Relaxed structures from a DFT study of a free-standing (101) film of 8 cation layers cut from polar orthorhombic (Pca21) ZrO2; polar axis c, with 2 H2O taken up on each face and 1 × (H⁺ taken off on the positive face and H⁺ added on the negative face) per 37 Å² cell

They can include metastable forms, forms that only their symmetry keeps from distorting, and reference structures, such as a clean host or a free molecule. Many lattices were held, and may come from another functional. Learned potentials proposed many of the starting structures, and made any amorphous part.

A film (8 H, 36 O and 16 Zr atoms), relaxed in r2SCAN+rVV10:
60
Lattice="5.0622 0 0 0 7.3253 0 0 0 32.2" pbc="T T F"
H 1.848 4.465 7.023
O 1.266 4.226 7.743
H 4.493 1.422 8.382
O 4.837 0.591 8.726
H 3.419 6.069 8.995
O 2.702 5.907 9.627
Zr 1.265 4.016 9.695
O 2.198 2.083 9.83
Zr 1.267 0.272 10.017
O 4.526 3.361 9.975
O 0.347 5.833 10.621
Zr 3.63 2.246 11.428
O 0.303 1.146 11.643
O 2.276 4.007 11.58
O 2.696 0.165 11.685
Zr 3.723 5.588 11.744
O 4.64 3.907 12.599
Zr 1.357 0.307 13.359
O 2.717 2.086 13.374
O 4.697 6.54 13.435
O 2.327 5.626 13.534
Zr 1.342 3.737 13.584
O 0.379 1.972 14.346
O 2.342 0.19 15.231
Zr 3.715 5.728 15.163
O 0.375 4.654 15.305
Zr 3.711 1.836 15.383
O 2.731 3.717 15.357
O 4.703 0.071 16.142
Zr 1.358 3.833 17.007
O 4.701 2.734 17.104
O 2.733 5.613 17.057
O 2.327 1.827 17.188
Zr 1.358 7.256 17.225
O 0.37 5.503 17.986
Zr 3.716 1.944 18.816
O 0.347 0.809 18.947
O 2.35 3.731 18.896
O 2.739 7.256 19.005
Zr 3.718 5.366 19.057
O 4.711 3.599 19.801
Zr 1.351 0.044 20.655
O 2.664 1.811 20.673
O 2.252 5.416 20.798
O 4.671 6.232 20.827
Zr 1.388 3.477 20.9
O 0.325 1.71 21.653
O 2.849 3.541 22.505
Zr 3.583 5.526 22.469
O 0.385 4.46 22.622
O 2.378 7.311 22.562
Zr 3.679 1.627 22.656
H 0.508 3.921 23.414
H 0.566 7.131 23.507
O 4.659 7.141 23.558
O 4.096 2.465 24.533
O 3.4 4.961 24.676
H 3.649 3.981 24.77
H 4.513 1.887 25.177
H 4.025 5.5 25.173

A film (8 H, 36 O and 16 Zr atoms), relaxed in r2SCAN+rVV10:
60
Lattice="5.0622 0 0 0 7.3253 0 0 0 32.2" pbc="T T F"
H 2.073 4.15 6.983
O 1.557 4.142 7.787
H 4.454 7.289 8.331
O 0.054 0.6 8.619
H 4.505 2.625 9.075
Zr 1.5 4.141 9.729
O 4.642 3.238 9.82
O 2.717 5.905 9.792
O 2.32 2.07 9.929
Zr 1.418 0.201 10.034
O 0.336 5.772 10.584
Zr 3.679 2.204 11.539
O 0.325 1.074 11.644
O 2.381 3.997 11.628
Zr 3.735 5.64 11.715
O 2.744 0.198 11.801
O 4.745 3.868 12.471
Zr 1.347 0.311 13.405
O 2.725 2.117 13.434
O 4.729 6.51 13.478
Zr 1.354 3.757 13.603
O 2.341 5.627 13.578
O 0.36 1.983 14.348
Zr 3.717 5.743 15.198
O 2.35 0.21 15.274
O 0.359 4.63 15.323
Zr 3.717 1.854 15.434
O 2.735 3.731 15.408
O 4.717 0.083 16.171
Zr 1.36 3.847 17.042
O 4.711 2.735 17.149
O 2.73 5.63 17.097
O 2.331 1.84 17.235
Zr 1.362 7.271 17.267
O 0.363 5.512 18.012
Zr 3.718 1.957 18.862
O 2.351 3.745 18.936
O 0.345 0.815 18.989
O 2.739 7.267 19.05
Zr 3.719 5.379 19.095
O 4.712 3.612 19.842
Zr 1.351 0.055 20.697
O 2.663 1.824 20.715
O 2.252 5.428 20.84
Zr 1.389 3.491 20.94
O 4.673 6.241 20.867
O 0.323 1.722 21.692
O 2.849 3.552 22.547
Zr 3.584 5.536 22.51
O 2.379 7.323 22.604
Zr 3.679 1.638 22.698
O 0.385 4.47 22.664
H 0.505 3.929 23.455
H 0.567 7.142 23.55
O 4.66 7.153 23.599
O 4.103 2.478 24.572
O 3.402 4.973 24.718
H 3.652 3.993 24.811
H 4.519 1.901 25.217
H 4.028 5.513 25.213

A film (8 H, 36 O and 16 Zr atoms), relaxed in r2SCAN+rVV10:
60
Lattice="5.0622 0 0 0 7.3253 0 0 0 32.2" pbc="T T F"
H 2.043 4.05 6.977
O 1.548 4.109 7.791
H 4.459 7.279 8.305
O 0.057 0.586 8.608
H 4.495 2.609 9.08
Zr 1.488 4.126 9.732
O 4.631 3.221 9.827
O 2.702 5.889 9.797
O 2.309 2.054 9.935
Zr 1.404 0.185 10.038
O 0.319 5.757 10.585
Zr 3.665 2.189 11.545
O 0.309 1.057 11.647
O 2.365 3.982 11.632
Zr 3.721 5.626 11.72
O 2.729 0.182 11.807
O 4.729 3.855 12.477
Zr 1.332 0.297 13.411
O 2.709 2.102 13.44
O 4.714 6.495 13.482
Zr 1.339 3.743 13.606
O 2.327 5.612 13.582
O 0.344 1.969 14.351
Zr 3.703 5.727 15.201
O 2.335 0.195 15.279
O 0.346 4.616 15.328
Zr 3.702 1.839 15.439
O 2.721 3.717 15.413
O 4.703 0.068 16.174
Zr 1.346 3.834 17.045
O 2.716 5.618 17.102
O 2.317 1.827 17.239
O 4.698 2.721 17.152
Zr 1.348 7.257 17.272
O 0.35 5.498 18.016
Zr 3.704 1.945 18.866
O 2.337 3.733 18.94
O 0.331 0.802 18.993
Zr 3.705 5.368 19.098
O 2.725 7.255 19.054
O 4.699 3.599 19.844
Zr 1.337 0.044 20.702
O 2.649 1.812 20.719
O 2.238 5.416 20.844
Zr 1.375 3.479 20.945
O 4.659 6.229 20.871
O 0.309 1.71 21.695
Zr 3.57 5.526 22.513
O 2.836 3.541 22.55
O 2.365 7.312 22.609
Zr 3.665 1.628 22.703
O 0.371 4.458 22.668
H 0.488 3.916 23.459
H 0.553 7.13 23.554
O 4.646 7.141 23.604
O 4.088 2.466 24.578
O 3.386 4.962 24.723
H 3.636 3.983 24.816
H 4.504 1.889 25.223
H 4.012 5.502 25.218
